Relaxed structures: Pm-3m CoAl(100) on Fm-3m LaP(100)

9 cells of CoAl(100) on 4 of LaP(100), with [001] along [011]; the film is strained by +1.3% and +1.3% in the plane and −0.4% along its normal. The learned potential PET-MAD placed the film on the substrate, for up to three pairs of terminations. DFT then relaxed up to 6 Å on each side of the interface, with the rest of the substrate held and the rest of the film rigid, and the same atoms of each slab alone.

The interface (45 Al, 45 Co, 32 La and 32 P atoms), relaxed in r2SCAN+rVV10:
154
Lattice="8.5556 0 0 0 8.5556 0 0 0 50.4" pbc="T T F"
P 4.277 0.009 7.418
P 8.554 0.009 7.418
P 4.277 4.287 7.418
P 8.554 4.287 7.418
La 2.141 2.151 7.468
La 6.419 2.151 7.468
La 2.141 6.429 7.468
La 6.419 6.429 7.468
La 0.003 0.008 10.412
La 4.281 0.008 10.412
P 2.133 2.144 10.38
P 6.411 2.144 10.38
La 0.003 4.286 10.412
La 4.281 4.286 10.412
P 2.133 6.421 10.38
P 6.411 6.421 10.38
P 0 0 13.392
P 4.278 0 13.392
La 2.139 2.139 13.392
La 6.417 2.139 13.392
P 0 4.278 13.392
P 4.278 4.278 13.392
La 2.139 6.417 13.392
La 6.417 6.417 13.392
La 0 0 16.417
La 4.278 0 16.417
P 2.139 2.139 16.417
P 6.417 2.139 16.417
La 0 4.278 16.417
La 4.278 4.278 16.417
P 2.139 6.417 16.417
P 6.417 6.417 16.417
P 0 0 19.442
P 4.278 0 19.442
La 2.139 2.139 19.442
La 6.417 2.139 19.442
P 0 4.278 19.442
P 4.278 4.278 19.442
La 2.139 6.417 19.442
La 6.417 6.417 19.442
La 0 0 22.467
La 4.278 0 22.467
P 2.139 2.139 22.467
P 6.417 2.139 22.467
La 0 4.278 22.467
La 4.278 4.278 22.467
P 2.139 6.417 22.467
P 6.417 6.417 22.467
La 2.14 2.132 25.419
La 6.418 6.411 25.396
La 6.418 2.133 25.501
P 4.301 4.293 25.467
P 8.535 4.293 25.466
La 2.14 6.41 25.501
P 4.301 8.528 25.466
P 8.535 8.528 25.466
P 2.141 2.125 28.261
La 0.064 0.049 28.452
La 4.218 0.049 28.453
La 0.065 4.202 28.452
La 4.217 4.201 28.452
P 6.42 2.125 28.643
P 2.142 6.403 28.643
P 6.42 6.401 29.341
Co 2.143 2.123 30.401
Co 5.134 2.123 30.54
Co 7.707 2.123 30.54
Co 2.143 5.114 30.54
Co 2.143 7.687 30.541
Co 5.118 5.097 30.649
Co 7.723 5.098 30.649
Co 5.118 7.703 30.649
Co 7.723 7.703 30.649
Al 0.722 0.702 31.801
Al 3.563 0.702 31.801
Al 0.723 3.543 31.801
Al 3.563 3.543 31.801
Al 6.421 0.694 31.946
Al 6.421 3.551 31.947
Al 0.714 6.4 31.946
Al 3.572 6.4 31.946
Al 6.42 6.4 32.131
Co 2.143 2.122 33.288
Co 4.977 2.122 33.333
Co 7.865 2.122 33.333
Co 2.143 4.956 33.333
Co 2.143 7.844 33.333
Co 4.973 4.952 33.38
Co 7.869 4.952 33.38
Co 4.973 7.848 33.38
Co 7.869 7.848 33.38
Al 0.729 0.708 34.715
Al 3.557 0.708 34.715
Al 6.421 0.708 34.73
Al 0.729 3.536 34.715
Al 3.557 3.536 34.715
Al 6.421 3.536 34.73
Al 0.729 6.4 34.73
Al 3.557 6.4 34.73
Al 6.421 6.4 34.764
Co 2.143 2.122 36.137
Co 4.995 2.122 36.137
Co 7.847 2.122 36.137
Co 2.143 4.974 36.137
Co 4.995 4.974 36.137
Co 7.847 4.974 36.137
Co 2.143 7.826 36.137
Co 4.995 7.826 36.137
Co 7.847 7.826 36.137
Al 0.717 0.696 37.539
Al 3.569 0.696 37.539
Al 6.421 0.696 37.539
Al 0.717 3.548 37.539
Al 3.569 3.548 37.539
Al 6.421 3.548 37.539
Al 0.717 6.4 37.539
Al 3.569 6.4 37.539
Al 6.421 6.4 37.539
Co 2.144 2.122 38.933
Co 4.996 2.122 38.933
Co 7.848 2.122 38.933
Co 2.144 4.974 38.933
Co 4.996 4.974 38.933
Co 7.848 4.974 38.933
Co 2.144 7.826 38.933
Co 4.996 7.826 38.933
Co 7.848 7.826 38.933
Al 0.717 0.696 40.31
Al 3.569 0.696 40.31
Al 6.42 0.696 40.31
Al 0.717 3.548 40.31
Al 3.569 3.548 40.31
Al 6.42 3.548 40.31
Al 0.717 6.4 40.31
Al 3.569 6.4 40.31
Al 6.42 6.4 40.31
Co 2.142 2.121 41.76
Co 4.994 2.121 41.76
Co 7.846 2.121 41.76
Co 2.142 4.973 41.76
Co 4.994 4.973 41.76
Co 7.846 4.973 41.76
Co 2.142 7.825 41.76
Co 4.994 7.825 41.76
Co 7.846 7.825 41.76
Al 0.715 0.697 43.062
Al 3.567 0.697 43.062
Al 6.419 0.697 43.062
Al 0.715 3.549 43.062
Al 3.567 3.549 43.062
Al 6.419 3.549 43.062
Al 0.715 6.401 43.062
Al 3.567 6.401 43.062
Al 6.419 6.401 43.062

The strained slab of Pm-3m CoAl(100) alone (45 Al and 45 Co atoms), relaxed in r2SCAN+rVV10:
90
Lattice="8.5556 0 0 0 8.5556 0 0 0 25.6" pbc="T T F"
Co 2.126 2.11 6.597
Co 5.008 2.12 6.598
Co 7.855 2.099 6.604
Co 2.148 4.987 6.604
Co 4.984 4.974 6.605
Co 7.857 4.975 6.597
Co 2.122 7.807 6.607
Co 4.996 7.811 6.598
Co 7.87 7.83 6.607
Al 3.569 0.69 7.845
Al 0.722 0.691 7.876
Al 6.42 0.686 7.859
Al 0.719 3.544 7.856
Al 3.566 3.537 7.851
Al 6.427 3.545 7.851
Al 0.715 6.39 7.874
Al 3.57 6.399 7.867
Al 6.426 6.395 7.852
Co 2.146 2.117 9.309
Co 4.996 2.116 9.304
Co 7.847 2.117 9.309
Co 2.145 4.966 9.31
Co 4.997 4.967 9.304
Co 7.847 4.967 9.309
Co 2.146 7.821 9.312
Co 4.996 7.821 9.307
Co 7.846 7.82 9.311
Al 0.718 0.691 10.681
Al 3.572 0.691 10.676
Al 6.421 0.691 10.678
Al 0.719 3.542 10.678
Al 3.572 3.542 10.677
Al 6.42 3.542 10.677
Al 0.719 6.393 10.68
Al 3.572 6.393 10.679
Al 6.421 6.393 10.677
Co 2.144 2.116 12.084
Co 4.996 2.116 12.084
Co 7.848 2.116 12.084
Co 2.144 4.968 12.084
Co 4.996 4.968 12.084
Co 7.848 4.968 12.084
Co 2.144 7.82 12.084
Co 4.996 7.82 12.084
Co 7.848 7.82 12.084
Al 0.719 0.69 13.486
Al 3.57 0.69 13.486
Al 6.422 0.69 13.486
Al 0.719 3.542 13.486
Al 3.57 3.542 13.486
Al 6.422 3.542 13.486
Al 0.719 6.394 13.486
Al 3.57 6.394 13.486
Al 6.422 6.394 13.486
Co 2.145 2.116 14.879
Co 4.997 2.116 14.879
Co 7.849 2.116 14.879
Co 2.145 4.968 14.879
Co 4.997 4.968 14.879
Co 7.849 4.968 14.879
Co 2.145 7.82 14.879
Co 4.997 7.82 14.879
Co 7.849 7.82 14.879
Al 0.718 0.69 16.257
Al 3.57 0.69 16.257
Al 6.422 0.69 16.257
Al 0.718 3.542 16.257
Al 3.57 3.542 16.257
Al 6.422 3.542 16.257
Al 0.718 6.394 16.257
Al 3.57 6.394 16.257
Al 6.422 6.394 16.257
Co 2.144 2.115 17.707
Co 4.996 2.115 17.707
Co 7.848 2.115 17.707
Co 2.144 4.967 17.707
Co 4.996 4.967 17.707
Co 7.848 4.967 17.707
Co 2.144 7.819 17.707
Co 4.996 7.819 17.707
Co 7.848 7.819 17.707
Al 0.717 0.691 19.008
Al 3.569 0.691 19.008
Al 6.421 0.691 19.008
Al 0.717 3.543 19.008
Al 3.569 3.543 19.008
Al 6.421 3.543 19.008
Al 0.717 6.395 19.008
Al 3.569 6.395 19.008
Al 6.421 6.395 19.008
